Relaxed point defects in PrBi2AuO4 (P4/mmm)

Each is one defect in a periodic cell, named by the atoms that it adds and removes. Nearby atoms may have rearranged, and its site needn't be the most stable one. Unless it was free, the lattice is the bulk crystal's, which may come from another functional.

Au in place of one Bi atom (Au9Bi15O32Pr8, charge -1, atomic moments summing to 0.5 μB), loosely relaxed in r2SCAN:
64
Lattice="-7.8768 -7.8768 0 7.8768 -7.8768 0 0 -7.8768 9.1464" pbc="T T T"
Pr 0.005 -15.737 0.029
Pr -3.925 -11.797 0.041
Pr 0.007 -11.828 0.032
Pr 3.92 -11.831 0.034
Pr -3.955 -7.859 0.031
Pr -0.017 -7.891 0.029
Pr 3.951 -7.893 0.044
Pr -0.016 -3.922 0.026
O -0.249 -13.782 1.316
O 1.965 -11.637 1.351
O -5.911 -8.041 1.359
O -3.745 -5.906 1.363
O -3.907 -9.846 1.545
O -0.06 -9.84 1.539
O 3.975 -9.842 1.548
O -1.965 -7.916 1.541
O 1.961 -7.885 1.5
O -0.015 -5.906 1.498
O 3.923 -5.906 1.509
O -1.962 -3.896 1.541
O 1.961 -3.929 1.5
O -0.055 -1.97 1.535
O -1.993 -11.762 1.556
O 5.886 -7.925 1.557
Bi -1.959 -13.782 2.574
Au 2.031 -13.824 2.631
Bi 1.963 -9.875 2.567
Bi 5.903 -9.854 2.639
Bi -5.914 -9.82 2.566
Bi -1.977 -9.834 2.64
Bi -1.99 -5.905 2.581
Bi 1.958 -5.908 2.59
Au 0.45 -15.269 4.399
Au 0.488 -12.304 4.378
Au 3.525 -12.223 4.449
Au 3.535 -15.392 4.472
Au -7.798 -11.79 4.596
Au -4.025 -11.835 4.617
Au 0.067 -7.905 4.6
Au 3.85 -7.861 4.621
Bi -5.912 -13.783 6.522
Bi -1.975 -17.732 6.565
Bi 1.976 -17.736 6.581
Bi -1.985 -13.784 6.577
Bi 5.905 -13.784 6.568
Bi -1.979 -9.834 6.564
Bi 1.975 -9.83 6.581
Bi 1.993 -13.787 6.676
O -0.003 -21.661 7.599
O -1.976 -19.678 7.64
O 1.966 -19.693 7.623
O -0.017 -17.713 7.639
O -5.911 -15.754 7.626
O -1.965 -15.763 7.641
O 5.901 -15.766 7.643
O -3.942 -13.784 7.619
O -1.964 -11.804 7.64
O -0.017 -9.854 7.637
O -3.917 -17.727 7.652
O 3.96 -17.717 7.655
O 1.973 -15.791 7.739
O -0.032 -13.783 7.713
O 4.005 -13.784 7.742
O 1.974 -11.778 7.735

Au in place of one Bi atom (Au9Bi15O32Pr8, charge -3, atomic moments summing to 0.6 μB), loosely relaxed in r2SCAN:
64
Lattice="-7.8768 -7.8768 0 7.8768 -7.8768 0 0 -7.8768 9.1464" pbc="T T T"
Pr -0.014 -15.74 0.015
Pr -3.934 -11.795 0.045
Pr -0.014 -11.826 0.014
Pr 3.885 -11.841 0.045
Pr 3.942 -7.896 0.046
Pr -3.992 -7.85 0.044
O -0.313 -13.783 1.231
O 1.927 -11.496 1.239
O -5.95 -8.189 1.246
O -2.005 -11.755 1.55
O -0.101 -9.795 1.52
O -1.994 -7.869 1.501
O 1.948 -7.877 1.48
O -3.915 -5.907 1.505
O -0.014 -5.906 1.473
O 3.921 -5.906 1.508
O -1.995 -3.942 1.502
O 1.948 -3.932 1.483
O -0.101 -2.017 1.524
O -3.906 -9.85 1.56
O 3.972 -9.839 1.56
O 5.872 -7.935 1.554
Bi -1.923 -13.783 2.572
Bi 1.915 -9.879 2.562
Bi -5.962 -9.812 2.562
Bi -1.995 -9.829 2.646
Bi -2.005 -5.906 2.58
Bi 1.942 -5.907 2.577
Bi 5.879 -9.861 2.65
Au 2.462 -13.843 3.216
Au 0.47 -12.197 4.329
Au 0.412 -15.377 4.351
Au -3.912 -15.7 4.619
Au -3.909 -11.869 4.615
Au 3.927 -11.805 4.62
Au -3.868 -7.912 4.624
Au -0.041 -7.768 4.59
Au -0.035 -4.052 4.589
Bi -2.032 -17.729 6.534
Bi -5.93 -13.784 6.497
Bi -2.031 -9.835 6.535
Bi 1.949 -17.725 6.559
Bi -2.003 -13.785 6.558
Bi 1.97 -13.782 6.595
Bi 5.877 -13.784 6.559
Bi 1.949 -9.844 6.558
O -0.006 -21.661 7.574
O -1.998 -19.663 7.646
O 1.949 -19.711 7.583
O -0.014 -17.713 7.615
O 5.881 -15.779 7.649
O -5.927 -15.731 7.586
O -3.957 -13.784 7.649
O -0.012 -9.854 7.62
O -3.951 -17.703 7.675
O 3.927 -17.741 7.674
O 1.971 -15.787 7.697
O -1.986 -15.738 7.66
O -0.003 -13.784 7.664
O 3.973 -13.784 7.741
O -1.985 -11.833 7.66
O 1.969 -11.782 7.7
Pr -0.032 -15.768 9.14
Pr -0.035 -11.799 9.139

Au in place of one O atom (Au9Bi16O31Pr8, charge +1), loosely relaxed in r2SCAN:
64
Lattice="-7.8768 -7.8768 0 7.8768 -7.8768 0 0 -7.8768 9.1464" pbc="T T T"
O -3.965 -9.853 1.418
O -0.005 -9.912 1.423
O 3.912 -9.868 1.419
O -3.743 -5.918 1.405
O -0.001 -5.923 1.411
O 3.718 -5.923 1.4
O 0.001 -1.933 1.424
O 1.901 -12.061 1.479
O -1.919 -12.048 1.465
O -1.931 -7.92 1.496
O 1.92 -7.92 1.515
O 5.957 -7.68 1.469
O -5.981 -7.642 1.473
O -1.929 -3.92 1.495
O 1.921 -3.929 1.518
Bi -1.96 -9.867 2.548
Bi 5.913 -9.845 2.541
Bi -5.916 -9.865 2.552
Bi 1.959 -9.87 2.551
Bi -1.854 -5.919 2.605
Bi 1.852 -5.928 2.609
Bi -2.432 -13.798 2.731
Bi 2.43 -13.799 2.732
Au -0.009 -13.819 4.259
Au -0.032 -19.529 4.525
Au -0.004 -16.504 4.536
Au -4.017 -11.686 4.482
Au 4.101 -11.749 4.506
Au -0.016 -11.126 4.539
Au -0.038 -8.098 4.525
Au -3.766 -7.956 4.503
Au 3.852 -8.027 4.485
Bi -2.012 -17.737 6.513
Bi 1.993 -17.735 6.525
Bi -5.934 -13.8 6.537
Bi 5.924 -13.798 6.533
Bi -2.006 -9.857 6.518
Bi 1.992 -9.863 6.521
Bi -1.989 -13.801 6.562
Bi 1.993 -13.799 6.563
O -1.964 -19.69 7.613
O 1.973 -19.7 7.606
O 0.013 -17.747 7.641
O -5.906 -15.776 7.606
O -1.975 -15.751 7.635
O 1.985 -15.751 7.63
O 5.914 -15.779 7.611
O -3.972 -13.799 7.609
O 0.007 -13.799 7.61
O 3.985 -13.798 7.623
O -1.974 -11.849 7.631
O 1.986 -11.848 7.63
O 0.014 -9.851 7.641
O 0.014 -21.675 7.733
O -3.934 -17.735 7.658
O 3.946 -17.738 7.656
Pr 0.004 -19.648 9.048
Pr 0.003 -7.952 9.049
Pr -3.94 -15.762 9.113
Pr 0.001 -15.779 9.108
Pr 3.934 -15.772 9.113
Pr -3.934 -11.831 9.11
Pr 0 -11.818 9.107
Pr 3.933 -11.828 9.112

Au in place of one O atom (Au9Bi16O31Pr8, charge +3), loosely relaxed in r2SCAN:
64
Lattice="-7.8768 -7.8768 0 7.8768 -7.8768 0 0 -7.8768 9.1464" pbc="T T T"
O -1.9 -12.076 1.43
O 1.889 -12.075 1.439
O -0.01 -9.907 1.393
O -3.973 -9.847 1.385
O 3.923 -9.846 1.385
O 5.989 -7.59 1.423
O -6.006 -7.546 1.416
O -3.714 -5.902 1.443
O -0.008 -5.917 1.401
O 3.699 -5.911 1.445
O 0.001 -1.915 1.393
O -1.94 -7.892 1.493
O 1.922 -7.895 1.501
O -1.93 -3.93 1.499
O 1.918 -3.943 1.514
Bi -5.908 -9.88 2.515
Bi -1.978 -9.864 2.495
Bi 1.97 -9.865 2.505
Bi 5.901 -9.849 2.501
Bi -1.856 -5.918 2.566
Bi 1.842 -5.929 2.566
Bi -2.417 -13.787 2.689
Bi 2.412 -13.78 2.693
Au -0.004 -13.772 4.321
Au -0.025 -19.195 4.487
Au -0.005 -16.373 4.49
Au -3.999 -11.56 4.462
Au 4.012 -11.556 4.484
Au -0.011 -11.175 4.496
Au -0.032 -8.352 4.484
Au -3.867 -8.05 4.478
Au 3.908 -8.094 4.457
Bi -2.02 -17.705 6.533
Bi 2.016 -17.703 6.533
Bi -5.899 -13.787 6.53
Bi 5.912 -13.787 6.534
Bi -2.013 -9.864 6.537
Bi 2.014 -9.872 6.53
Bi -1.994 -13.791 6.573
Bi 1.998 -13.791 6.57
O -1.969 -19.686 7.583
O 1.979 -19.684 7.577
O 0.009 -17.718 7.603
O -5.9 -15.766 7.569
O 5.911 -15.758 7.58
O -1.994 -15.725 7.649
O 1.996 -15.725 7.644
O -4.006 -13.786 7.615
O 0.002 -13.79 7.585
O 4.015 -13.784 7.605
O -1.987 -11.849 7.644
O 1.994 -11.85 7.643
O 0.009 -9.859 7.605
O 0.015 -21.661 7.666
O -3.935 -17.727 7.654
O 3.946 -17.72 7.653
Pr 0.005 -19.633 9.008
Pr 0.007 -7.936 9.015
Pr -0.002 -15.772 9.086
Pr -3.954 -15.748 9.108
Pr 3.944 -15.748 9.1
Pr -3.94 -11.82 9.1
Pr -0.001 -11.81 9.088
Pr 3.939 -11.824 9.1

Au in place of one O atom (Au9Bi16O31Pr8, charge +5), loosely relaxed in r2SCAN:
64
Lattice="-7.8768 -7.8768 0 7.8768 -7.8768 0 0 -7.8768 9.1464" pbc="T T T"
Pr 3.891 -11.75 0.009
Pr 4.06 -7.758 0.082
O -1.603 -14.788 1.345
O 0.019 -5.838 1.32
O -0.21 -1.921 1.337
O -1.931 -7.829 1.395
O -6.022 -7.629 1.431
O -1.962 -4.037 1.386
O 1.903 -3.788 1.382
O -1.922 -11.674 1.518
O 3.947 -9.768 1.509
O -3.904 -9.714 1.487
O 0.041 -9.724 1.502
O 2.009 -7.805 1.515
O -3.877 -5.874 1.517
O 3.8 -5.735 1.491
O 1.854 -11.928 1.556
Bi -5.91 -9.781 2.43
Bi -1.891 -5.955 2.534
Bi 1.856 -5.802 2.529
Bi 5.814 -10.208 2.616
Bi -1.961 -9.66 2.552
Bi 1.958 -9.7 2.562
Bi 2.282 -13.743 2.713
Bi -2.439 -13.334 2.787
Au -0.588 -15.512 3.09
Au 4.049 -15.553 4.536
Au -4.073 -15.486 4.544
Au 4.119 -11.861 4.504
Au -4.19 -11.556 4.545
Au 0.067 -17.739 4.569
Au 0.039 -7.468 4.57
Au -0.006 -4.582 4.566
Au 0.069 -15.232 5.535
Bi -2.211 -13.684 6.523
Bi -2.014 -9.77 6.53
Bi 2.021 -9.746 6.477
Bi -2.033 -17.6 6.611
Bi 2.122 -17.599 6.649
Bi -5.931 -13.672 6.578
Bi 2.286 -13.675 6.56
Bi 5.973 -13.679 6.632
O 0.063 -13.814 7.274
O -5.914 -15.705 7.547
O 0.022 -9.827 7.469
O -3.993 -17.611 7.643
O 0.018 -17.592 7.635
O 5.931 -15.722 7.597
O -2.011 -11.776 7.603
O 2.029 -11.743 7.571
O -1.954 -19.527 7.659
O 1.977 -19.532 7.675
O 4.046 -17.632 7.742
O -2.021 -15.591 7.656
O 2.146 -15.601 7.731
O -4.03 -13.684 7.712
O 0.033 -21.544 7.795
O 4.095 -13.675 7.777
Pr -0.001 -11.776 8.968
Pr 0.029 -7.916 8.956
Pr -3.937 -19.54 9.116
Pr 0.001 -19.491 9.089
Pr -3.974 -15.661 9.118
Pr 0.061 -15.661 9.056

Au in place of one O atom (Au9Bi16O31Pr8, charge +2, atomic moments summing to 0.6 μB), loosely relaxed in r2SCAN:
64
Lattice="-7.8768 -7.8768 0 7.8768 -7.8768 0 0 -7.8768 9.1464" pbc="T T T"
O -1.906 -12.063 1.44
O 1.89 -12.068 1.446
O -0.012 -9.902 1.398
O -3.966 -9.843 1.393
O 3.922 -9.848 1.392
O -5.996 -7.586 1.437
O 5.977 -7.616 1.435
O -3.73 -5.904 1.417
O -0.007 -5.911 1.405
O 3.707 -5.909 1.413
O -0.003 -1.917 1.396
O -1.937 -7.895 1.492
O 1.921 -7.897 1.498
O -1.931 -3.923 1.492
O 1.919 -3.929 1.505
Bi -5.913 -9.864 2.523
Bi -1.971 -9.858 2.511
Bi 1.965 -9.858 2.514
Bi 5.908 -9.845 2.513
Bi -1.86 -5.912 2.578
Bi 1.849 -5.919 2.582
Bi -2.425 -13.787 2.7
Bi 2.418 -13.783 2.706
Au -0.008 -13.774 4.281
Au -0.014 -19.31 4.496
Au -0.007 -16.412 4.505
Au -4.012 -11.606 4.463
Au 4.028 -11.614 4.481
Au -0.005 -11.136 4.506
Au -0.014 -8.244 4.497
Au 3.882 -8.074 4.466
Au -3.849 -8.03 4.479
Bi -2.013 -17.712 6.52
Bi 2.006 -17.71 6.52
Bi -5.914 -13.787 6.52
Bi 5.918 -13.786 6.523
Bi -2.009 -9.855 6.518
Bi 2.006 -9.86 6.521
Bi -1.992 -13.788 6.558
Bi 1.995 -13.787 6.554
O -1.966 -19.685 7.585
O 1.975 -19.687 7.582
O -3.933 -17.723 7.648
O 0.011 -17.722 7.614
O 3.946 -17.722 7.645
O -5.902 -15.761 7.581
O 5.912 -15.76 7.583
O -1.985 -15.726 7.635
O 1.99 -15.727 7.631
O -3.992 -13.785 7.604
O 0.004 -13.787 7.588
O 4.002 -13.784 7.602
O -1.982 -11.843 7.631
O 1.989 -11.844 7.63
O 0.008 -9.85 7.614
O 0.013 -21.661 7.684
Pr 0.001 -19.631 9.017
Pr 0.004 -7.938 9.021
Pr -0.002 -15.768 9.092
Pr 3.939 -15.752 9.098
Pr -3.946 -15.749 9.103
Pr -3.94 -11.818 9.097
Pr -0.001 -11.806 9.09
Pr 3.938 -11.819 9.097

O in place of one Pr atom (Au8Bi16O33Pr7, charge +1), loosely relaxed in r2SCAN:
64
Lattice="-7.8768 -7.8768 0 7.8768 -7.8768 0 0 -7.8768 9.1464" pbc="T T T"
Pr -3.938 -11.822 0.025
Pr 3.967 -11.784 0.049
Pr -0.018 -7.896 0.028
Pr 4.011 -7.892 0.021
Pr -0.012 -3.871 0.007
Pr 0.013 -11.864 0.061
Pr -4.044 -7.882 0.193
O 2.029 -7.892 1.38
O 5.97 -7.864 1.417
O 1.971 -4.068 1.442
O -1.949 -11.834 1.504
O 1.993 -11.676 1.459
O -4.025 -9.91 1.544
O -0.026 -9.839 1.511
O 4.013 -9.81 1.517
O -2.044 -7.892 1.537
O -0.031 -5.938 1.481
O 4.002 -5.941 1.482
O -4.012 -5.847 1.523
O -1.927 -3.912 1.506
O 0.194 -1.977 1.602
O 0.17 -13.726 1.663
Bi -1.843 -13.894 2.549
Bi 6.077 -9.716 2.538
Bi 2.009 -5.975 2.547
Bi -1.944 -9.882 2.565
Bi 2.02 -9.765 2.576
Bi -1.92 -5.862 2.566
Bi 1.988 -13.509 2.787
Bi -5.913 -10.119 2.782
O -5.393 -7.878 2.882
Au -4.003 -7.887 4.408
Au 0.333 -7.859 4.489
Au -3.913 -12.058 4.637
Au 0.143 -11.701 4.604
Au 0.056 -4.129 4.601
Au -0.241 -15.85 4.728
Au 4.044 -11.741 4.682
Au 3.726 -7.891 4.701
O -2.576 -7.892 5.864
Bi 5.712 -13.552 6.306
Bi -5.744 -13.631 6.42
Bi -2.034 -10.137 6.364
Bi 1.935 -17.686 6.615
Bi -1.998 -13.9 6.619
Bi 1.915 -13.809 6.595
Bi 1.781 -9.892 6.555
Bi -2.071 -17.649 6.655
O -0.192 -9.917 7.514
O -0.069 -21.826 7.641
O 4.011 -13.807 7.636
O 1.955 -11.855 7.641
O 1.969 -19.679 7.655
O -1.961 -19.618 7.703
O 0.017 -17.715 7.663
O 4.06 -17.719 7.657
O -4.117 -17.612 7.726
O 2.008 -15.761 7.684
O -4.009 -13.883 7.685
O 0.019 -13.831 7.661
O -2.004 -11.995 7.691
O -6.248 -15.554 7.843
O -2.072 -15.767 7.854
O -7.591 -15.212 8.292

O in place of one Pr atom (Au8Bi16O33Pr7, charge -1), loosely relaxed in r2SCAN:
64
Lattice="-7.8768 -7.8768 0 7.8768 -7.8768 0 0 -7.8768 9.1464" pbc="T T T"
Pr -3.934 -11.807 0.02
Pr 3.945 -11.816 0.032
Pr -0.009 -7.891 0.013
Pr 4.032 -7.895 0.035
Pr -0.02 -3.851 0.036
Pr -0.006 -11.899 0.061
Pr -4.007 -7.882 0.06
O -1.988 -11.81 1.504
O 1.972 -11.824 1.474
O -3.936 -9.858 1.509
O -0.02 -9.875 1.479
O 3.936 -9.867 1.499
O -1.997 -7.888 1.481
O 1.973 -7.887 1.469
O -3.949 -5.905 1.485
O -0.024 -5.906 1.477
O 3.941 -5.897 1.474
O -1.99 -3.937 1.503
O 1.974 -3.931 1.467
O -0.036 -13.708 1.646
O -5.838 -7.901 1.62
O 5.808 -7.886 1.669
O -0.022 -2.056 1.66
Bi 1.967 -5.906 2.541
Bi -1.952 -13.836 2.625
Bi 1.911 -13.846 2.603
Bi -1.976 -9.853 2.567
Bi 1.979 -9.858 2.565
Bi -5.968 -9.813 2.615
Bi 5.942 -9.809 2.639
Bi -1.977 -5.895 2.567
Au 0.062 -7.868 4.545
Au 0.005 -15.792 4.619
Au 3.974 -15.655 4.606
Au -3.969 -11.836 4.611
Au 3.902 -11.806 4.635
Au 0.161 -11.749 4.606
Au 3.661 -7.871 4.644
Au 0.01 -4.155 4.636
Bi -5.695 -13.57 6.343
Bi 5.766 -13.891 6.483
Bi 1.855 -9.987 6.489
Bi -1.993 -17.754 6.619
Bi 1.974 -17.688 6.594
Bi -1.924 -13.788 6.588
Bi 1.947 -13.809 6.572
Bi -1.947 -9.823 6.55
O 5.809 -15.762 7.535
O -0.013 -9.937 7.548
O 0.127 -21.815 7.594
O 1.954 -19.697 7.646
O -6.087 -15.569 7.646
O -3.923 -13.811 7.621
O -1.932 -19.766 7.666
O -3.996 -17.684 7.666
O 0.001 -17.749 7.676
O 3.932 -17.748 7.67
O -1.981 -15.76 7.676
O 1.979 -15.762 7.69
O 0.01 -13.787 7.683
O 3.909 -13.784 7.653
O -1.982 -11.849 7.671
O 1.969 -11.849 7.659
O -7.318 -15.148 8.299

O in place of one Pr atom (Au8Bi16O33Pr7, charge -3), loosely relaxed in r2SCAN:
64
Lattice="-7.8768 -7.8768 0 7.8768 -7.8768 0 0 -7.8768 9.1464" pbc="T T T"
Pr -4.054 -7.899 0.002
O 0.021 -14.222 0.491
O -0.008 -9.938 1.433
O -0.016 -5.932 1.429
O -1.991 -11.918 1.47
O 1.988 -11.903 1.478
O -3.944 -9.9 1.468
O 3.919 -9.892 1.465
O -1.977 -7.917 1.472
O 1.962 -7.909 1.471
O -3.874 -5.911 1.488
O 3.862 -5.916 1.493
O -1.955 -3.955 1.475
O 1.943 -3.973 1.471
O 0 -2.007 1.574
O -5.738 -7.865 1.718
O 5.743 -7.863 1.691
O 0.009 -13.764 1.902
Bi -1.978 -9.924 2.528
Bi 1.971 -9.921 2.532
Bi -1.93 -5.919 2.544
Bi 1.922 -5.923 2.541
Bi -5.974 -9.829 2.61
Bi 5.973 -9.827 2.602
Bi -2.126 -13.839 2.687
Bi 2.124 -13.825 2.696
Au -0.034 -19.562 4.52
Au -0.031 -8.042 4.496
Au 0.049 -15.865 4.615
Au 0.024 -11.876 4.566
Au -3.895 -11.782 4.556
Au 3.898 -11.78 4.563
Au -3.953 -7.97 4.572
Au 3.946 -7.916 4.569
Bi -5.861 -13.83 6.477
Bi 5.866 -13.829 6.469
Bi -1.921 -9.787 6.528
Bi 1.921 -9.788 6.531
Bi -1.995 -17.764 6.576
Bi 1.991 -17.759 6.577
Bi -1.963 -13.796 6.598
Bi 1.962 -13.794 6.6
O -0.001 -21.434 7.124
O -5.826 -15.727 7.504
O 5.834 -15.728 7.496
O 0.002 -9.924 7.51
O -2.026 -19.722 7.646
O 2.028 -19.732 7.648
O 0.003 -17.789 7.623
O -1.96 -11.837 7.648
O 1.965 -11.826 7.647
O -3.957 -17.741 7.667
O 3.974 -17.744 7.664
O -1.975 -15.793 7.676
O 1.978 -15.801 7.68
O -3.881 -13.803 7.681
O 0.01 -13.807 7.688
O 3.895 -13.803 7.678
Pr -0.001 -19.883 9.083
Pr -0.004 -15.822 9.132
Pr 4.051 -15.778 9.137
Pr -3.92 -11.831 9.132
Pr 3.916 -11.833 9.133
Pr 0 -11.706 9.124

O in place of one Pr atom (Au8Bi16O33Pr7, charge -5), loosely relaxed in r2SCAN:
64
Lattice="-7.8768 -7.8768 0 7.8768 -7.8768 0 0 -7.8768 9.1464" pbc="T T T"
Pr -0.016 -11.968 0.002
Pr -4.052 -7.93 0.003
O 5.84 -5.849 0.001
O -1.984 -7.888 1.426
O -3.965 -5.906 1.439
O -0.003 -5.894 1.434
O -1.975 -3.935 1.43
O 1.982 -11.786 1.509
O -1.919 -11.68 1.539
O -3.925 -9.901 1.488
O 3.897 -9.873 1.508
O 0.025 -9.839 1.5
O 1.961 -7.909 1.496
O 3.795 -5.961 1.536
O 2.021 -3.958 1.48
O 0.225 -13.775 1.56
O 5.88 -8.118 1.553
O -5.751 -7.947 1.719
O 0.06 -2.142 1.734
Bi -1.835 -13.937 2.22
Bi -1.972 -5.909 2.543
Bi 2.019 -13.851 2.646
Bi -5.864 -9.889 2.647
Bi 1.984 -9.868 2.57
Bi 5.962 -9.911 2.639
Bi -1.962 -9.829 2.583
Bi 1.944 -5.915 2.59
Au -3.694 -15.535 4.525
Au -3.803 -12.002 4.54
Au -0.146 -11.992 4.547
Au -0.113 -15.693 4.584
Au 4.101 -11.95 4.581
Au -3.712 -7.764 4.59
Au -0.154 -7.657 4.584
Au -0.166 -4.247 4.613
Bi -5.836 -13.845 6.504
Bi 1.958 -13.79 6.547
Bi -1.901 -9.907 6.504
Bi 2.018 -9.883 6.496
Bi -1.949 -17.705 6.561
Bi 1.999 -17.749 6.572
Bi -1.959 -13.787 6.594
Bi 6.069 -13.934 6.934
O -5.737 -15.817 7.433
O 0.073 -9.999 7.424
O 0.244 -21.646 7.591
O 2 -19.675 7.639
O -1.911 -19.546 7.617
O -3.911 -17.771 7.65
O 3.924 -17.753 7.628
O 0.047 -17.724 7.642
O 5.893 -15.991 7.594
O 1.975 -15.794 7.638
O 3.795 -13.837 7.609
O 2.031 -11.821 7.649
O -1.97 -15.765 7.705
O -3.911 -13.784 7.7
O 0.039 -13.77 7.705
O -1.961 -11.816 7.706
Pr -3.813 -19.813 9.144
Pr 3.915 -19.671 9.144
Pr 0.031 -15.78 9.141
Pr 4.083 -15.739 9.142
Pr 0.058 -11.696 9.143

O in place of one Pr atom (Au8Bi16O33Pr7, charge -2, atomic moments summing to 0.8 μB), loosely relaxed in r2SCAN:
64
Lattice="-7.8768 -7.8768 0 7.8768 -7.8768 0 0 -7.8768 9.1464" pbc="T T T"
O 0.006 -14.266 0.694
O -3.88 -9.913 1.45
O -0.007 -9.944 1.384
O 3.848 -9.908 1.449
O -0.015 -5.894 1.398
O -1.924 -12.004 1.469
O 1.913 -12 1.48
O -1.941 -7.91 1.502
O 1.927 -7.904 1.506
O -3.815 -5.898 1.476
O 3.802 -5.902 1.477
O -1.948 -3.908 1.467
O 1.941 -3.925 1.462
O 0 -1.94 1.568
O 5.701 -7.851 1.667
O -5.699 -7.845 1.686
O 0.007 -14.065 2.029
Bi -1.958 -9.927 2.519
Bi 1.949 -9.923 2.52
Bi -5.967 -9.808 2.599
Bi 5.978 -9.807 2.599
Bi -1.886 -5.893 2.551
Bi 1.882 -5.893 2.55
Bi -2.278 -13.842 2.737
Bi 2.28 -13.831 2.746
Au -0.007 -19.606 4.519
Au -0.025 -11.968 4.544
Au -3.943 -11.8 4.526
Au 3.963 -11.807 4.543
Au -0.033 -7.946 4.518
Au 0.013 -15.835 4.593
Au -3.884 -7.945 4.552
Au 3.881 -7.893 4.558
Bi -1.998 -17.744 6.549
Bi -5.891 -13.858 6.49
Bi 5.904 -13.861 6.492
Bi -1.915 -9.783 6.515
Bi 1.921 -9.783 6.516
Bi 2.001 -17.744 6.553
Bi -1.959 -13.772 6.585
Bi 1.964 -13.771 6.591
O 0.004 -21.518 7.306
O 5.851 -15.751 7.539
O -5.841 -15.748 7.54
O 0.006 -9.904 7.505
O -2.006 -19.695 7.633
O 2.011 -19.705 7.638
O 0.004 -17.779 7.617
O -3.948 -17.734 7.64
O 3.965 -17.738 7.641
O -1.972 -11.827 7.649
O 1.979 -11.815 7.641
O -1.963 -15.782 7.659
O 1.966 -15.789 7.657
O -3.908 -13.801 7.665
O 0.012 -13.782 7.664
O 3.921 -13.805 7.662
Pr -0.001 -19.792 9.011
Pr -4.002 -15.78 9.13
Pr -0.002 -15.79 9.116
Pr 4 -15.781 9.123
Pr -3.93 -11.829 9.117
Pr 3.928 -11.831 9.111
Pr 0.002 -11.681 9.115

O in place of one Bi atom (Au8Bi15O33Pr8, charge +3), loosely relaxed in r2SCAN:
64
Lattice="-7.8768 -7.8768 0 7.8768 -7.8768 0 0 -7.8768 9.1464" pbc="T T T"
Pr -0.131 -7.842 0.006
Pr -0.131 -3.973 0.006
Pr 0.006 -15.772 0.072
Pr 0.007 -11.796 0.073
Pr 3.851 -11.818 0.119
Pr -4.026 -7.874 0.118
O 1.886 -7.741 1.345
O 1.886 -4.077 1.344
O -3.826 -5.907 1.385
O -1.982 -11.909 1.505
O 1.923 -11.519 1.458
O -3.942 -9.982 1.485
O -0.124 -9.783 1.482
O 3.933 -9.71 1.487
O -5.954 -8.177 1.452
O 5.895 -7.783 1.507
O 3.852 -5.908 1.518
O -0.125 -2.032 1.482
O -2.05 -7.937 1.617
O -0.173 -5.907 1.552
O -2.05 -3.879 1.619
O 0.04 -13.783 1.68
Bi -5.964 -10.033 2.486
Bi 1.911 -9.66 2.49
Bi 1.884 -5.909 2.507
Bi -2.175 -13.784 2.645
Bi -2.015 -9.918 2.562
Bi 5.862 -9.773 2.563
Bi -2.137 -5.908 2.574
O 0.47 -13.791 3.053
Au 2.113 -15.129 3.691
Au 2.107 -12.449 3.69
Au -4.029 -11.782 4.623
Au 3.92 -10.833 4.614
Au -3.957 -8.876 4.612
Au 3.851 -7.92 4.619
Au -0.131 -16.349 4.658
Au -0.14 -11.219 4.657
Bi -2.011 -17.686 6.644
Bi -5.913 -13.784 6.631
Bi -2.096 -13.785 6.573
Bi 1.878 -13.784 6.573
Bi 5.912 -13.784 6.642
Bi -2.01 -9.883 6.644
Bi 1.9 -17.73 6.653
Bi 1.9 -9.837 6.65
O -1.983 -19.7 7.631
O 1.902 -15.767 7.647
O 5.893 -15.747 7.63
O -0.112 -13.785 7.61
O 3.928 -13.785 7.551
O 1.902 -11.802 7.646
O -0.06 -21.661 7.748
O 1.916 -19.729 7.683
O -3.974 -17.723 7.684
O -0.07 -17.739 7.748
O 3.904 -17.723 7.685
O -5.962 -15.717 7.68
O -2.064 -15.745 7.651
O -4.009 -13.784 7.654
O -2.064 -11.825 7.652
O -0.07 -9.831 7.748
Pr 3.913 -15.726 9.086
Pr 3.913 -11.844 9.085

O in place of one Bi atom (Au8Bi15O33Pr8, charge -1), loosely relaxed in r2SCAN:
64
Lattice="-7.8768 -7.8768 0 7.8768 -7.8768 0 0 -7.8768 9.1464" pbc="T T T"
Pr 0.056 -11.795 0.019
Pr -3.926 -7.857 0.007
Pr -0.043 -3.923 0.015
Pr 3.903 -11.849 0.051
Pr -7.826 -7.9 0.057
O -5.857 -8.259 1.198
O 1.958 -11.587 1.308
O -3.687 -5.926 1.27
O -1.91 -12.013 1.448
O -3.763 -9.962 1.431
O 5.882 -7.748 1.435
O 1.949 -3.968 1.4
O -0.077 -9.839 1.491
O 3.944 -9.775 1.45
O 1.921 -7.868 1.46
O -0.082 -5.89 1.479
O 3.831 -5.911 1.488
O -0.112 -1.98 1.49
O -1.949 -7.936 1.579
O -1.987 -3.878 1.568
O 0.049 -13.993 2.008
Bi -5.758 -9.9 2.47
Bi 1.959 -9.904 2.545
Bi 1.9 -5.954 2.543
Bi -1.929 -9.867 2.626
Bi 5.839 -9.81 2.555
Bi -2.065 -5.926 2.552
Bi -2.152 -13.794 2.65
O 0.562 -14.152 3.357
Au 0.278 -16.057 4.117
Au 0.026 -18.717 4.583
Au -4.018 -11.776 4.583
Au 4.03 -11.558 4.606
Au -3.889 -8.165 4.585
Au 0.015 -7.89 4.604
Au 3.819 -7.877 4.585
Au 0.007 -11.58 4.664
Bi -5.896 -13.805 6.52
Bi 1.96 -13.748 6.524
Bi -1.938 -9.847 6.545
Bi 1.939 -9.839 6.544
Bi -2.026 -17.736 6.593
Bi 2.036 -17.72 6.616
Bi 5.955 -13.827 6.585
Bi -1.988 -13.746 6.555
O -1.949 -19.687 7.619
O 1.974 -19.721 7.596
O -5.908 -15.704 7.588
O -1.957 -15.7 7.635
O 1.963 -15.692 7.64
O 5.924 -15.747 7.642
O -3.964 -13.779 7.551
O 0.016 -13.777 7.591
O 3.974 -13.791 7.574
O 1.972 -11.849 7.63
O -3.96 -17.735 7.659
O 0.023 -17.729 7.718
O 3.98 -17.723 7.683
O -1.976 -11.846 7.654
O 0.023 -9.823 7.704
O -0.013 -21.655 7.755
Pr -0.035 -15.75 9.135
Pr 3.931 -15.745 9.11
Pr 3.962 -11.847 9.09
